Relaxed surfaces of GdSnNi2 (Fm-3m)

Miller indices refer to the conventional cell with roughly a = 6.5 Å. A slab's termination, or an adsorbate's site, needn't be the most stable one. Unless it was free, the lattice is the bulk crystal's, which may come from another functional.

A (110) slab (8 Gd, 16 Ni and 8 Sn atoms), relaxed in r2SCAN with the first 16 atoms held:
32
Lattice="7.9334 0 0 -2.6445 7.4797 0 0 0 22.2505" pbc="T T F"
Gd 3.967 0 9.98
Ni 6.611 0.935 9.98
Sn 1.322 1.87 9.98
Ni 3.967 2.805 9.98
Gd -1.322 3.74 9.98
Ni 1.322 4.675 9.98
Sn 3.967 5.61 9.98
Ni -1.322 6.545 9.98
Gd 0 0 12.27
Ni 2.644 0.935 12.27
Sn 5.289 1.87 12.27
Ni 0 2.805 12.27
Gd 2.644 3.74 12.27
Ni 5.289 4.675 12.27
Sn 0 5.61 12.27
Ni 2.644 6.545 12.27
Gd 0 0 7.576
Gd 2.644 3.74 7.576
Sn 5.289 1.87 7.714
Sn 0 5.61 7.714
Ni 2.762 0.853 7.886
Ni -0.118 2.887 7.886
Ni 5.407 4.593 7.886
Ni 2.527 6.627 7.886
Ni 6.729 0.853 14.364
Ni 3.849 2.887 14.364
Ni 1.44 4.593 14.364
Ni -1.44 6.627 14.364
Sn 1.322 1.87 14.536
Sn 3.967 5.61 14.536
Gd 3.967 0 14.675
Gd -1.322 3.74 14.675

A (110) slab (8 Gd, 16 Ni and 8 Sn atoms), relaxed in r2SCAN with the first 16 atoms held:
32
Lattice="7.9334 0 0 -2.6445 7.4797 0 0 0 22.2505" pbc="T T F"
Gd 0 0 6.326
Gd 2.644 3.74 6.326
Sn 5.289 1.87 6.464
Sn 0 5.61 6.464
Ni 2.762 0.853 6.636
Ni -0.118 2.887 6.636
Ni 5.407 4.593 6.636
Ni 2.527 6.627 6.636
Gd 3.967 0 8.73
Ni 6.611 0.935 8.73
Sn 1.322 1.87 8.73
Ni 3.967 2.805 8.73
Gd -1.322 3.74 8.73
Ni 1.322 4.675 8.73
Sn 3.967 5.61 8.73
Ni -1.322 6.545 8.73
Gd 0 0 10.955
Gd 2.644 3.74 10.955
Sn 5.289 1.87 11.14
Sn 0 5.61 11.14
Ni 2.898 0.756 11.528
Ni -0.253 2.984 11.528
Ni 5.542 4.496 11.528
Ni 2.391 6.724 11.528
Ni 6.798 0.804 13.143
Ni 3.78 2.936 13.143
Ni 1.509 4.544 13.143
Ni -1.509 6.676 13.143
Sn 1.322 1.87 13.348
Sn 3.967 5.61 13.348
Gd 3.967 0 13.773
Gd -1.322 3.74 13.773

A (110) slab with H added as an adsorbate (8 Gd, 1 H, 16 Ni and 8 Sn atoms), relaxed in r2SCAN with the first 16 atoms held:
33
Lattice="7.9334 0 0 -2.6445 7.4797 0 0 0 22.2505" pbc="T T F"
Gd 0 0 6.326
Gd 2.644 3.74 6.326
Sn 5.289 1.87 6.464
Sn 0 5.61 6.464
Ni 2.762 0.853 6.636
Ni -0.118 2.887 6.636
Ni 5.407 4.593 6.636
Ni 2.527 6.627 6.636
Gd 3.967 0 8.73
Ni 6.611 0.935 8.73
Sn 1.322 1.87 8.73
Ni 3.967 2.805 8.73
Gd -1.322 3.74 8.73
Ni 1.322 4.675 8.73
Sn 3.967 5.61 8.73
Ni -1.322 6.545 8.73
Gd 2.625 3.754 10.984
Sn 0 5.609 11.021
Gd -2.623 7.465 10.985
Sn 5.29 1.87 11.167
Ni 2.906 0.755 11.542
Ni -0.259 2.983 11.539
Ni 5.545 4.49 11.539
Ni 2.389 6.729 11.54
Ni 6.86 0.76 13.165
Ni 3.721 2.98 13.164
Ni 1.303 4.69 13.184
Ni -1.302 6.53 13.183
Sn 1.323 1.87 13.344
Sn 3.968 5.61 13.343
Gd 4.034 0.092 13.801
Gd 6.547 3.648 13.799
H 0.002 5.61 14.021

A (110) slab with H added as an adsorbate (8 Gd, 1 H, 16 Ni and 8 Sn atoms), relaxed in r2SCAN with the first 16 atoms held:
33
Lattice="7.9334 0 0 -2.6445 7.4797 0 0 0 22.2505" pbc="T T F"
Gd 0 0 6.326
Gd 2.644 3.74 6.326
Sn 5.289 1.87 6.464
Sn 0 5.61 6.464
Ni 2.762 0.853 6.636
Ni -0.118 2.887 6.636
Ni 5.407 4.593 6.636
Ni 2.527 6.627 6.636
Gd 3.967 0 8.73
Ni 6.611 0.935 8.73
Sn 1.322 1.87 8.73
Ni 3.967 2.805 8.73
Gd -1.322 3.74 8.73
Ni 1.322 4.675 8.73
Sn 3.967 5.61 8.73
Ni -1.322 6.545 8.73
Gd 7.907 0.019 10.949
Gd 2.624 3.754 10.968
Sn -0.008 5.615 11.099
Sn 5.263 1.888 11.2
Ni 2.866 0.749 11.518
Ni -0.26 3.007 11.546
Ni 5.538 4.53 11.515
Ni 2.366 6.722 11.548
Ni 3.733 2.97 13.145
Ni -1.554 6.708 13.081
Ni 6.792 0.806 13.156
Sn 1.316 1.886 13.333
Ni 1.453 4.582 13.299
Sn 3.949 5.61 13.333
Gd -1.31 3.768 13.785
Gd 1.298 7.454 13.787
H 0.45 5.288 14.373
